Relaxed point defects in CdSnLi2Se4 (I-42m)

Each is one defect in a periodic cell, named by the atoms that it adds and removes. Nearby atoms may have rearranged, and its site needn't be the most stable one. Unless it was free, the lattice is the bulk crystal's, which may come from another functional.

Se in place of one Li atom (Cd6Li11Se25Sn6, charge -2, atomic moments summing to 0.7 μB), loosely relaxed in r2SCAN+rVV10:
48
Lattice="2.9481 -8.8442 -5.8995 2.9481 8.8442 -5.8995 8.8442 -2.9481 5.8995" pbc="T T T"
Li 5.916 -2.756 -8.8
Se 5.27 1.334 -8.251
Se 4.52 -4.42 -7.524
Se 7.63 -1.567 -7.521
Se 3.509 1.263 -6.624
Sn 5.983 -5.872 -6.02
Sn 6.015 -0.068 -6.005
Cd 2.994 -8.696 -5.86
Cd 8.77 2.998 -5.922
Cd 2.964 -2.992 -5.809
Cd 8.96 -2.962 -5.844
Se 4.576 -7.168 -4.414
Se 7.399 -4.527 -4.392
Se 13.198 -4.393 -4.401
Se 10.42 -1.4 -4.313
Se 7.402 1.47 -4.308
Se 4.575 4.757 -4.264
Se 4.52 -1.62 -4.236
Li 2.985 -0.032 -3.108
Li 5.947 3.017 -3.077
Li 5.936 -8.813 -3.042
Li 8.853 -5.991 -2.994
Li 8.87 0.007 -2.964
Li 5.845 -3.187 -2.912
Li 11.843 -2.884 -2.89
Se 7.447 -1.62 -1.673
Se 4.413 1.566 -1.731
Se 4.17 -4.48 -1.561
Se 10.254 -4.485 -1.574
Se 1.524 -1.409 -1.553
Se 10.267 1.645 -1.637
Se 7.442 4.453 -1.635
Se 10.244 -10.199 -1.547
Se 7.399 -7.399 -1.545
Cd 5.984 0.051 -0.216
Sn 8.893 -2.948 -0.053
Sn 3.039 -2.822 -0.077
Sn 8.865 3.068 -0.099
Sn 8.844 -8.768 0.037
Cd 11.67 0.553 0.241
Se 4.507 -1.397 1.436
Se 7.458 1.561 1.404
Se 7.449 -4.353 1.493
Se 10.349 -7.523 1.595
Se 10.16 -1.48 1.595
Li 8.959 -5.857 2.856
Li 5.951 -2.876 2.882
Li 8.785 0.09 2.959

Se in place of one Cd atom (Cd5Li12Se25Sn6, charge +1, atomic moments summing to 0.6 μB), loosely relaxed in r2SCAN+rVV10:
48
Lattice="2.9481 -8.8442 -5.8995 2.9481 8.8442 -5.8995 8.8442 -2.9481 5.8995" pbc="T T T"
Li 5.908 -2.912 -8.923
Li 8.803 -0.072 -8.842
Li 5.794 2.931 -8.825
Se 4.444 -4.425 -7.536
Se 7.288 -1.443 -7.444
Se 4.446 1.388 -7.437
Sn 5.978 -5.788 -6.074
Cd 8.858 -2.928 -5.907
Sn 5.885 -0.013 -5.885
Cd 8.838 2.936 -5.851
Sn 11.656 0.106 -5.783
Sn 5.986 5.756 -5.785
Se 4.449 -7.302 -4.513
Se 7.295 -4.488 -4.366
Se 13.218 -4.448 -4.418
Se 4.462 -1.455 -4.349
Se 10.319 -1.414 -4.287
Se 7.32 1.387 -4.335
Se 4.473 4.4 -4.3
Li 8.82 -5.911 -2.956
Li 11.792 -2.959 -2.97
Li 2.955 -0.017 -2.987
Li 5.871 -2.968 -2.947
Li 8.802 -0.008 -2.888
Li 5.938 2.913 -2.94
Li 11.795 2.995 -2.871
Li 8.907 5.889 -2.888
Se 7.356 -7.414 -1.572
Se 4.376 -4.443 -1.561
Se 10.235 -4.375 -1.586
Se 4.394 1.49 -1.591
Se 7.416 4.379 -1.556
Se 7.383 -1.555 -1.542
Se 10.265 1.515 -1.547
Se 10.199 -10.102 -1.45
Se 1.686 -1.596 -1.443
Se 0.283 0.308 -0.299
Cd 11.766 -5.873 -0.029
Sn 8.829 -2.964 -0.005
Cd 5.885 -0.032 0.018
Cd 11.769 -0.027 0.01
Sn 8.824 2.938 -0.02
Se 7.398 1.53 1.55
Se 10.245 -7.361 1.583
Se 7.431 -4.379 1.576
Se 4.402 -1.563 1.611
Se 10.245 -1.559 1.565
Li 8.837 0.004 2.893

Li in place of one Se atom (Cd6Li13Se23Sn6, charge +1), loosely relaxed in r2SCAN+rVV10:
48
Lattice="2.9481 -8.8442 -5.8995 2.9481 8.8442 -5.8995 8.8442 -2.9481 5.8995" pbc="T T T"
Li 5.898 -3.017 -8.831
Li 9.018 -0.235 -8.616
Li 5.699 3.114 -8.635
Se 4.526 -4.542 -7.465
Se 4.471 1.382 -7.453
Se 7.276 -1.445 -7.437
Cd 8.806 -3.005 -5.896
Sn 5.883 -0.016 -5.862
Sn 11.81 -0.032 -5.859
Sn 5.854 5.913 -5.876
Sn 5.55 -6.221 -5.731
Cd 8.843 2.957 -5.701
Se 7.265 -4.536 -4.417
Se 4.439 -1.456 -4.371
Se 10.346 -1.431 -4.361
Se 4.473 4.447 -4.38
Se 13.183 -4.534 -4.338
Se 7.285 1.405 -4.288
Li 8.895 -5.844 -3.022
Li 11.777 -2.953 -2.964
Li 5.975 -2.887 -3.033
Li 3.033 0.062 -2.994
Li 5.936 -5.851 -2.892
Li 8.871 0.013 -2.93
Li 5.872 2.971 -2.894
Se 10.247 -10.212 -1.62
Se 10.256 -4.356 -1.566
Se 1.59 -1.518 -1.627
Se 7.44 -1.511 -1.57
Se 4.287 1.621 -1.57
Se 10.288 1.558 -1.562
Se 7.447 4.389 -1.551
Se 7.43 -7.365 -1.508
Se 4.442 -4.344 -1.52
Cd 11.423 5.527 -0.372
Cd 11.871 -5.914 -0.16
Cd 5.832 0.075 -0.185
Sn 8.851 -2.928 -0.015
Cd 11.753 -0.031 -0.015
Sn 8.781 2.884 0.001
Se 10.331 -7.419 1.473
Se 4.369 -1.471 1.461
Se 7.362 1.458 1.517
Se 7.462 -4.327 1.602
Se 10.263 -1.531 1.559
Li 8.892 -5.927 2.89
Li 5.848 -2.912 2.891
Li 8.889 0.063 2.912

Li in place of one Se atom (Cd6Li13Se23Sn6, charge +3), loosely relaxed in r2SCAN+rVV10:
48
Lattice="2.9481 -8.8442 -5.8995 2.9481 8.8442 -5.8995 8.8442 -2.9481 5.8995" pbc="T T T"
Li 5.938 -2.885 -9.019
Li 8.857 -0.065 -8.642
Li 5.386 3.407 -8.014
Se 4.532 -4.401 -7.481
Se 7.348 -1.532 -7.414
Se 4.429 1.242 -7.422
Sn 6.446 -5.406 -6.3
Cd 9.073 -2.841 -5.856
Sn 5.991 -0.06 -5.856
Cd 3.089 -2.9 -5.762
Cd 8.886 3.023 -5.712
Se 13.3 -4.346 -4.498
Se 4.517 4.477 -4.433
Se 7.456 -4.392 -4.293
Se 10.611 -1.4 -4.308
Se 7.422 1.34 -4.319
Se 4.571 -1.397 -4.25
Li 13.355 -1.651 -4.137
Li 5.991 2.946 -3.103
Li 8.899 -5.983 -2.995
Li 3.053 0.091 -2.98
Li 5.949 -2.92 -2.88
Li 8.966 -0.058 -2.91
Li 11.681 -3.257 -2.78
Se 1.71 -1.619 -1.755
Se 10.237 -10.164 -1.726
Se 10.359 1.586 -1.62
Se 7.43 4.395 -1.599
Se 7.352 -7.303 -1.544
Se 4.49 -4.342 -1.455
Se 7.531 -1.561 -1.517
Se 4.537 1.524 -1.546
Se 10.203 -4.583 -1.393
Cd 11.46 5.433 -0.789
Sn 8.824 -8.755 -0.129
Sn 8.873 2.963 -0.09
Sn 3.032 -2.873 0.028
Cd 11.741 0 -0.024
Sn 8.889 -2.988 0.078
Cd 6.119 -0.004 0.062
Se 10.541 -7.719 1.46
Se 4.332 -1.317 1.526
Se 10.353 -1.547 1.553
Se 7.597 1.567 1.577
Se 7.507 -4.349 1.716
Li 9.041 -6.057 2.741
Li 5.806 -2.871 2.839
Li 9.001 -0.013 2.895

Li in place of one Se atom (Cd6Li13Se23Sn6, charge -1), loosely relaxed in r2SCAN+rVV10:
48
Lattice="2.9481 -8.8442 -5.8995 2.9481 8.8442 -5.8995 8.8442 -2.9481 5.8995" pbc="T T T"
Li 5.909 -2.852 -8.901
Li 5.544 2.867 -8.609
Se 7.312 -1.141 -7.571
Li 9.88 -0.962 -7.639
Se 4.512 -4.375 -7.52
Se 4.22 1.327 -7.303
Cd 8.649 -3.063 -6.089
Cd 3.028 -2.902 -5.994
Cd 8.761 2.955 -5.884
Sn 5.533 -6.171 -5.819
Sn 5.856 0.044 -5.821
Cd 2.898 3.127 -5.782
Se 7.253 -4.488 -4.576
Se 10.305 -1.423 -4.519
Se 13.154 -4.395 -4.44
Se 4.487 4.671 -4.427
Se 4.479 -1.45 -4.304
Se 7.28 1.456 -4.28
Li 5.477 -7.871 -3.046
Li 8.714 -5.784 -3.047
Li 5.825 -3.251 -2.983
Li 11.627 -2.959 -3.011
Li 2.945 0.113 -3.024
Li 5.801 3.114 -3.017
Li 8.772 -0.077 -2.942
Se 4.834 -5.466 -2.31
Se 7.488 4.582 -1.752
Se 1.66 -1.532 -1.656
Se 4.311 1.689 -1.683
Se 10.365 -10.14 -1.552
Se 7.209 -1.561 -1.56
Se 10.202 1.579 -1.606
Se 10.164 -4.369 -1.532
Se 7.602 -7.401 -1.397
Cd 11.633 5.575 -0.412
Sn 3.341 -2.996 -0.116
Cd 5.695 0.158 -0.093
Sn 8.751 3.051 -0.125
Sn 8.756 -2.875 -0.04
Sn 9.026 -8.779 0.146
Se 7.335 1.662 1.425
Se 7.308 -4.278 1.524
Se 10.151 -1.443 1.527
Se 10.389 -7.325 1.651
Se 4.09 -1.036 1.658
Li 5.893 -2.57 2.674
Li 8.817 -5.784 2.927
Li 8.832 0.238 2.873

Li in place of one Se atom (Cd6Li13Se23Sn6, charge -3), relaxed in r2SCAN+rVV10:
48
Lattice="2.9481 -8.8442 -5.8995 2.9481 8.8442 -5.8995 8.8442 -2.9481 5.8995" pbc="T T T"
Li 5.9 -2.905 -8.949
Li 8.699 -0.21 -8.807
Li 5.716 2.772 -8.796
Se 4.396 -4.41 -7.705
Se 7.262 -1.548 -7.291
Se 4.34 1.329 -7.319
Sn 5.595 -6.167 -6.151
Cd 8.813 2.873 -5.873
Cd 8.941 -2.971 -5.763
Sn 5.838 -0.061 -5.813
Cd 2.947 3.07 -5.839
Cd 3.57 -8.242 -4.75
Se 7.23 -4.59 -4.568
Se 13.305 -4.353 -4.375
Se 4.545 4.587 -4.438
Se 4.383 -1.526 -4.316
Se 10.453 -1.389 -4.337
Se 7.298 1.367 -4.292
Li 5.737 -6.086 -3.262
Li 8.722 -5.936 -3.04
Li 5.915 -3.09 -3.02
Li 11.749 -3.041 -2.968
Li 2.819 -0.018 -2.953
Li 5.94 3.083 -3.007
Li 8.897 -0.042 -2.933
Se 4.428 1.532 -1.817
Se 7.195 -7.425 -1.667
Se 4.408 -4.628 -1.667
Se 10.2 -4.472 -1.57
Se 7.359 -1.556 -1.603
Se 10.278 1.586 -1.565
Se 7.484 4.433 -1.535
Se 1.114 -0.927 -1.326
Sn 9.029 -9.002 -0.263
Sn 2.833 -2.743 -0.341
Sn 8.8 -2.977 -0.071
Cd 5.763 0.053 -0.09
Cd 11.788 -6.057 -0.045
Sn 8.901 3.011 0.086
Se 10.219 -1.516 1.439
Se 7.391 -4.386 1.503
Se 4.357 -1.518 1.504
Se 7.343 1.476 1.493
Se 10.254 -7.458 1.579
Li 8.734 -0.105 2.943
Li 8.931 -5.712 3.049
Li 6.074 -2.835 3.046
Se 7.906 -1.839 4.598

Li in place of one Se atom (Cd6Li13Se23Sn6, charge +2, atomic moments summing to 0.6 μB), loosely relaxed in r2SCAN+rVV10:
48
Lattice="2.9481 -8.8442 -5.8995 2.9481 8.8442 -5.8995 8.8442 -2.9481 5.8995" pbc="T T T"
Li 5.869 -2.886 -8.973
Li 8.878 -0.059 -8.657
Li 5.474 3.363 -8.069
Se 4.459 -4.419 -7.548
Se 7.374 -1.524 -7.391
Se 4.433 1.263 -7.396
Sn 6.785 -5.063 -6.69
Cd 3.171 -2.956 -5.82
Sn 6.001 -0.069 -5.846
Cd 9.028 -2.871 -5.686
Se 13.283 -4.326 -4.489
Se 4.529 4.466 -4.38
Se 7.402 -4.448 -4.283
Se 4.579 -1.416 -4.264
Se 10.631 -1.346 -4.287
Se 7.457 1.35 -4.348
Li 13.327 -1.61 -4.105
Li 8.918 -5.91 -3.029
Li 3.031 0.032 -2.99
Li 5.962 2.81 -3.022
Li 6.007 -2.929 -2.923
Li 8.948 -0.045 -2.879
Li 11.663 -3.236 -2.762
Se 10.208 -10.178 -1.739
Se 1.681 -1.664 -1.739
Se 7.393 -7.293 -1.574
Se 4.43 1.424 -1.556
Se 10.353 1.579 -1.571
Se 4.503 -4.31 -1.453
Se 7.518 -1.554 -1.492
Se 7.393 4.387 -1.547
Se 10.217 -4.581 -1.359
Cd 11.455 5.444 -0.784
Sn 8.842 -8.74 -0.144
Sn 8.848 2.957 -0.052
Cd 11.755 0.011 0.032
Cd 6.036 0.057 0.001
Cd 5.963 -5.82 0.142
Sn 8.884 -2.98 0.078
Sn 3.023 -2.885 0.056
Se 10.535 -7.701 1.462
Se 4.345 -1.349 1.539
Se 10.346 -1.557 1.573
Se 7.556 1.544 1.572
Se 7.499 -4.361 1.717
Li 9.014 -6.083 2.755
Li 5.779 -2.914 2.856
Li 8.976 -0.013 2.887

Li in place of one Se atom (Cd6Li13Se23Sn6, charge -2, atomic moments summing to 0.5 μB), relaxed in r2SCAN+rVV10:
48
Lattice="2.9481 -8.8442 -5.8995 2.9481 8.8442 -5.8995 8.8442 -2.9481 5.8995" pbc="T T T"
Li 5.886 -3.007 -8.91
Li 8.783 -0.227 -8.773
Li 5.714 2.843 -8.782
Se 4.409 -4.5 -7.596
Se 7.23 -1.523 -7.353
Se 4.372 1.323 -7.375
Sn 5.603 -6.194 -6.023
Cd 2.973 3.056 -5.873
Cd 8.908 -2.952 -5.827
Sn 5.832 -0.054 -5.825
Cd 8.8 2.876 -5.823
Cd 3.442 -8.365 -5.076
Se 7.243 -4.58 -4.557
Se 4.549 4.576 -4.441
Se 13.28 -4.402 -4.297
Se 4.389 -1.512 -4.319
Se 10.406 -1.403 -4.348
Se 7.265 1.363 -4.275
Li 5.824 -6.02 -3.179
Li 8.758 -5.938 -3.033
Li 5.91 -3.067 -3.015
Li 11.706 -3.025 -2.96
Li 2.836 -0.001 -2.968
Li 5.9 3.067 -2.984
Li 8.885 -0.029 -2.927
Se 4.428 -4.633 -1.658
Se 4.376 1.543 -1.731
Se 7.202 -7.412 -1.635
Se 10.202 -4.472 -1.564
Se 7.369 -1.552 -1.602
Se 10.288 1.598 -1.573
Se 7.481 4.432 -1.549
Se 10.737 -10.627 -1.353
Se 1.16 -1.007 -1.386
Sn 2.882 -2.754 -0.314
Sn 8.985 -8.972 -0.217
Sn 8.806 -2.973 -0.067
Cd 5.826 0.07 -0.077
Cd 11.776 -6.036 -0.029
Sn 8.93 3.042 0.04
Se 10.242 -1.51 1.429
Se 7.394 -4.376 1.512
Se 4.387 -1.483 1.516
Se 7.42 1.534 1.485
Se 10.249 -7.453 1.594
Li 8.762 -0.101 2.924
Li 8.916 -5.734 3.014
Li 6.028 -2.843 2.999

Cd in place of one Se atom (Cd7Li12Se23Sn6, charge +2), loosely relaxed in r2SCAN+rVV10:
48
Lattice="2.9481 -8.8442 -5.8995 2.9481 8.8442 -5.8995 8.8442 -2.9481 5.8995" pbc="T T T"
Li 5.994 -3.118 -8.871
Li 8.969 -0.101 -8.679
Li 4.663 4.135 -7.778
Se 4.733 1.456 -7.669
Se 7.38 -1.513 -7.494
Se 4.544 -4.481 -7.38
Cd 3.041 -2.827 -6.038
Sn 11.819 -0.135 -5.966
Sn 6.036 -0.021 -5.955
Cd 8.866 -3.132 -5.938
Sn 5.674 -5.945 -5.578
Se 4.544 4.327 -4.468
Se 13.283 -4.629 -4.383
Se 10.41 -1.521 -4.42
Se 4.506 -1.325 -4.418
Se 7.368 1.442 -4.384
Se 7.353 -4.484 -4.272
Cd 3.594 -6.255 -3.605
Li 11.923 -2.958 -3.055
Li 8.918 -0.027 -3.05
Li 8.979 -5.876 -3.01
Li 5.963 -2.848 -3.031
Li 3.002 0.005 -2.917
Li 5.807 2.805 -2.844
Se 1.644 -1.745 -1.666
Se 10.385 -10.298 -1.631
Se 7.565 -7.42 -1.589
Se 4.445 -4.352 -1.613
Se 10.327 -4.281 -1.629
Se 7.439 -1.44 -1.598
Se 10.408 1.453 -1.641
Se 7.494 4.243 -1.607
Se 4.155 1.537 -1.337
Cd 11.505 5.389 -0.444
Cd 5.964 -5.951 -0.052
Sn 8.846 -2.91 -0.093
Cd 5.896 0.061 -0.061
Cd 11.756 -0.182 -0.032
Sn 8.886 2.798 -0.049
Sn 3.063 -2.959 0.09
Se 10.412 -7.515 1.423
Se 7.422 -4.336 1.451
Se 10.298 -1.606 1.54
Se 7.491 1.435 1.542
Se 4.416 -1.486 1.566
Li 8.816 -5.917 2.686
Li 5.913 -2.98 2.929
Li 9.005 0.032 2.945

Cd in place of one Se atom (Cd7Li12Se23Sn6, charge +4), loosely relaxed in r2SCAN+rVV10:
48
Lattice="2.9481 -8.8442 -5.8995 2.9481 8.8442 -5.8995 8.8442 -2.9481 5.8995" pbc="T T T"
Li 5.785 -2.936 -9.04
Li 8.853 -0.388 -8.423
Li 5.585 3.42 -8.231
Se 4.293 -4.446 -7.613
Se 4.609 1.324 -7.54
Se 7.191 -1.74 -7.283
Sn 6.269 -5.404 -6.534
Cd 9.211 -2.754 -5.931
Sn 5.899 -0.053 -5.85
Sn 11.987 -0.093 -5.763
Sn 5.713 6.041 -5.766
Cd 8.899 2.923 -5.395
Se 13.148 -4.428 -4.455
Se 7.348 -4.5 -4.433
Se 4.392 4.412 -4.407
Se 4.387 -1.402 -4.346
Se 10.494 -1.362 -4.201
Se 7.3 1.274 -4.227
Li 5.889 2.913 -3.085
Li 8.59 5.875 -3.051
Li 5.848 -2.795 -2.996
Li 2.873 0.038 -3.05
Li 8.888 -6.159 -2.898
Li 11.805 -3.034 -2.874
Li 8.869 -0.032 -2.844
Cd 5.901 -5.816 -2.739
Se 10.092 -10.231 -1.74
Se 10.107 -4.403 -1.654
Se 1.568 -1.598 -1.705
Se 7.401 -1.538 -1.577
Se 4.365 1.476 -1.642
Se 10.285 1.562 -1.62
Se 7.323 4.276 -1.546
Se 7.282 -7.512 -1.329
Se 4.561 -4.234 -1.227
Cd 11.323 5.466 -0.62
Cd 11.785 -0.084 -0.191
Cd 11.769 -5.702 -0.112
Sn 8.803 -2.952 -0.02
Cd 5.963 -0.001 -0.03
Sn 8.811 2.858 -0.02
Se 10.318 -1.541 1.418
Se 10.51 -7.434 1.474
Se 4.247 -1.34 1.518
Se 7.459 1.43 1.561
Se 7.508 -4.264 1.738
Li 8.913 -6.019 2.812
Li 8.868 -0.176 2.804

Cd in place of one Se atom (Cd7Li12Se23Sn6, charge -2), loosely relaxed in r2SCAN+rVV10:
48
Lattice="2.9481 -8.8442 -5.8995 2.9481 8.8442 -5.8995 8.8442 -2.9481 5.8995" pbc="T T T"
Cd 6.136 0.315 -10.934
Li 5.911 -2.981 -8.898
Li 8.996 -0.571 -8.685
Li 5.326 2.95 -8.693
Se 4.516 -4.469 -7.543
Se 7.228 -1.513 -7.322
Se 4.263 1.295 -7.261
Cd 8.816 2.905 -5.956
Sn 5.918 -5.966 -5.901
Cd 3.066 -2.989 -5.939
Cd 9.059 -2.824 -5.838
Sn 5.867 -0.019 -5.791
Cd 2.908 3.043 -5.744
Se 7.499 -4.358 -4.515
Se 10.525 -1.243 -4.37
Se 4.562 4.58 -4.42
Se 7.348 1.429 -4.325
Se 13.152 -4.499 -4.232
Se 4.451 -1.458 -4.246
Cd 4.802 -7.019 -3.449
Li 8.761 -5.89 -3.078
Li 5.963 -3.117 -3.047
Li 11.659 -2.983 -2.966
Li 5.976 3.095 -2.999
Li 2.864 0.037 -2.878
Li 8.904 -0.003 -2.94
Se 4.384 -4.718 -1.852
Se 7.138 -7.393 -1.848
Se 4.46 1.609 -1.746
Se 10.226 -4.469 -1.555
Se 7.411 -1.566 -1.631
Se 7.546 4.473 -1.587
Se 10.308 1.579 -1.54
Se 10.635 -10.467 -1.291
Se 1.254 -1.098 -1.294
Sn 2.932 -2.848 -0.312
Sn 8.99 -8.75 -0.229
Cd 5.861 0.068 -0.151
Sn 8.826 -2.975 -0.067
Sn 8.87 2.998 0.022
Se 4.498 -1.581 1.415
Se 10.25 -7.251 1.548
Se 7.376 -4.397 1.453
Se 10.189 -1.54 1.521
Se 7.402 1.494 1.486
Li 8.881 -5.665 3.046
Li 6.134 -2.838 2.992
Li 8.806 -0.032 3.008

Cd in place of one Se atom (Cd7Li12Se23Sn6, charge +1, atomic moments summing to 0.6 μB), relaxed in r2SCAN+rVV10:
48
Lattice="2.9481 -8.8442 -5.8995 2.9481 8.8442 -5.8995 8.8442 -2.9481 5.8995" pbc="T T T"
Li 6.022 -3.1 -8.903
Li 8.869 0.091 -8.685
Li 4.724 4.163 -7.676
Se 4.654 1.441 -7.604
Se 7.374 -1.462 -7.517
Se 4.56 -4.479 -7.44
Cd 8.84 -3.123 -5.984
Cd 3.032 -2.912 -6.024
Sn 11.823 -0.116 -5.935
Sn 5.983 -0.044 -5.941
Cd 8.867 2.87 -5.941
Sn 5.674 -6.061 -5.7
Se 4.552 4.353 -4.487
Se 13.274 -4.601 -4.376
Se 7.335 -4.537 -4.376
Se 10.387 -1.53 -4.434
Se 4.502 -1.401 -4.408
Se 7.354 1.388 -4.37
Cd 3.674 -6.339 -3.56
Li 8.948 -5.866 -3.042
Li 5.961 -2.966 -3.044
Li 11.878 -2.966 -3.031
Li 8.907 -0.059 -3.02
Li 2.995 -0.031 -2.946
Li 5.856 2.861 -2.92
Se 4.43 -4.471 -1.659
Se 10.416 -10.262 -1.586
Se 10.312 -4.33 -1.6
Se 1.642 -1.715 -1.644
Se 7.41 -1.499 -1.599
Se 10.406 1.453 -1.634
Se 7.524 4.287 -1.638
Se 7.577 -7.388 -1.548
Se 4.256 1.529 -1.491
Cd 11.544 5.424 -0.412
Sn 8.822 -2.95 -0.079
Cd 5.89 0.062 -0.073
Sn 8.898 2.834 -0.068
Cd 11.746 -0.18 0.014
Sn 3.189 -2.891 0.129
Se 10.431 -7.559 1.485
Se 7.374 -4.347 1.471
Se 7.492 1.468 1.506
Se 10.259 -1.626 1.551
Se 4.44 -1.299 1.704
Li 8.841 -5.896 2.702
Li 5.938 -2.886 2.938
Li 8.983 0.051 2.921

Cd in place of one Se atom (Cd7Li12Se23Sn6, charge +3, atomic moments summing to 0.6 μB), loosely relaxed in r2SCAN+rVV10:
48
Lattice="2.9481 -8.8442 -5.8995 2.9481 8.8442 -5.8995 8.8442 -2.9481 5.8995" pbc="T T T"
Li 5.885 -3.003 -8.942
Li 8.981 -0.37 -8.501
Li 5.5 3.288 -8.404
Se 4.406 -4.451 -7.453
Se 4.508 1.309 -7.476
Se 7.226 -1.572 -7.365
Sn 6.037 -5.712 -6.065
Cd 9.06 -2.837 -5.96
Cd 2.971 -2.781 -5.939
Sn 11.871 -0.067 -5.88
Sn 5.75 5.942 -5.878
Sn 5.904 -0.026 -5.832
Cd 8.869 2.941 -5.614
Se 13.195 -4.512 -4.389
Se 4.429 4.395 -4.425
Se 7.428 -4.357 -4.336
Se 4.45 -1.399 -4.288
Se 10.427 -1.378 -4.293
Se 7.302 1.369 -4.261
Cd 5.602 -6.091 -3.174
Li 8.696 5.88 -3.057
Li 11.802 -3.006 -2.963
Li 2.965 0.08 -2.976
Li 5.9 2.981 -2.992
Li 8.896 -5.924 -2.924
Li 5.914 -2.833 -2.93
Li 8.855 -0.006 -2.899
Se 10.17 -10.238 -1.725
Se 1.558 -1.568 -1.716
Se 10.22 -4.342 -1.576
Se 10.279 1.53 -1.579
Se 7.352 -7.382 -1.5
Se 4.491 -4.347 -1.451
Se 7.44 -1.509 -1.535
Se 4.401 1.535 -1.543
Se 7.425 4.322 -1.547
Cd 11.336 5.462 -0.531
Cd 11.745 -0.098 -0.1
Sn 8.841 -2.931 0.015
Cd 5.957 0.005 -0.003
Sn 8.807 2.848 0.007
Se 10.374 -7.427 1.431
Se 4.286 -1.469 1.458
Se 10.286 -1.527 1.541
Se 7.416 1.482 1.602
Se 7.47 -4.319 1.651
Li 8.864 -5.998 2.839
Li 8.895 -0.028 2.897

Cd in place of one Se atom (Cd7Li12Se23Sn6, charge -1, atomic moments summing to 0.6 μB), loosely relaxed in r2SCAN+rVV10:
48
Lattice="2.9481 -8.8442 -5.8995 2.9481 8.8442 -5.8995 8.8442 -2.9481 5.8995" pbc="T T T"
Li 5.918 -2.914 -8.947
Li 9.166 -0.626 -8.464
Li 5.314 3.096 -8.537
Se 4.501 -4.435 -7.652
Se 7.233 -1.513 -7.335
Se 4.283 1.302 -7.283
Sn 5.726 -6.124 -6.051
Cd 3.06 -2.99 -6.033
Cd 8.826 2.916 -5.935
Cd 8.863 -3.004 -5.791
Sn 5.869 -0.025 -5.795
Cd 2.9 3.022 -5.753
Cd 3.267 -8.489 -5.371
Se 7.273 -4.575 -4.499
Se 10.394 -1.358 -4.352
Se 4.567 4.563 -4.39
Se 13.26 -4.377 -4.333
Se 4.452 -1.505 -4.306
Se 7.347 1.425 -4.329
Cd 4.714 -7.135 -3.317
Li 8.76 -5.909 -3.067
Li 5.936 -3.109 -3.035
Li 11.701 -3.002 -2.977
Li 2.955 0.009 -2.968
Li 6.018 3.098 -2.99
Li 8.884 0.014 -2.905
Se 4.475 1.6 -1.809
Se 7.296 -7.461 -1.683
Se 4.325 -4.581 -1.715
Se 10.207 -4.453 -1.586
Se 7.404 -1.573 -1.631
Se 7.529 4.514 -1.567
Se 10.328 1.592 -1.541
Se 10.501 -10.282 -1.35
Se 1.461 -1.238 -1.372
Cd 5.92 0.143 -0.197
Sn 8.832 -2.963 -0.062
Sn 3.023 -2.855 -0.123
Sn 8.9 -8.786 -0.035
Sn 8.923 3.066 0.005
Se 4.541 -1.456 1.45
Se 7.43 1.582 1.447
Se 10.276 -7.27 1.535
Se 7.391 -4.381 1.485
Se 10.189 -1.546 1.55
Li 8.776 0.046 2.921
Li 8.9 -5.698 3.03
Li 6.094 -2.819 2.978

Cd in place of one Sn atom (Cd7Li12Se24Sn5, charge -2), loosely relaxed in r2SCAN+rVV10:
48
Lattice="2.9481 -8.8442 -5.8995 2.9481 8.8442 -5.8995 8.8442 -2.9481 5.8995" pbc="T T T"
Cd 5.879 -0.005 -11.705
Li 5.931 -2.984 -8.841
Li 8.858 -0.045 -8.839
Li 5.846 2.975 -8.831
Se 7.323 -1.449 -7.596
Se 4.444 1.443 -7.584
Se 4.441 -4.479 -7.444
Cd 8.734 -2.856 -6.013
Cd 3.057 2.86 -5.989
Sn 5.888 -5.882 -5.902
Cd 5.892 0.001 -5.907
Sn 11.764 0.005 -5.89
Sn 5.907 5.87 -5.892
Cd 3.022 -2.857 -5.823
Cd 8.772 2.861 -5.775
Se 7.336 -4.474 -4.371
Se 10.325 -1.439 -4.39
Se 4.482 4.439 -4.363
Se 4.49 -7.294 -4.322
Se 13.181 -4.498 -4.294
Se 4.441 -1.454 -4.235
Se 7.345 1.427 -4.223
Li 5.856 -2.966 -2.971
Li 2.922 -0.051 -2.969
Li 8.884 0.057 -2.96
Li 5.956 2.952 -2.958
Li 8.844 5.884 -2.951
Li 8.839 -5.9 -2.95
Li 11.759 -2.894 -2.94
Se 10.265 -4.379 -1.551
Se 7.456 -1.538 -1.594
Se 4.34 1.546 -1.581
Se 10.264 -10.286 -1.52
Se 7.41 -7.406 -1.542
Se 4.396 -4.401 -1.51
Se 1.493 -1.521 -1.49
Se 10.299 1.539 -1.504
Se 7.425 4.391 -1.514
Cd 5.905 0 -0.093
Sn 8.863 -2.936 -0.007
Sn 8.847 2.957 0.001
Se 10.256 -7.4 1.508
Se 7.442 -4.352 1.544
Se 4.416 -1.515 1.505
Se 10.274 -1.5 1.539
Se 7.404 1.51 1.526
Li 8.848 -5.896 2.949
Li 8.827 -0.013 2.95
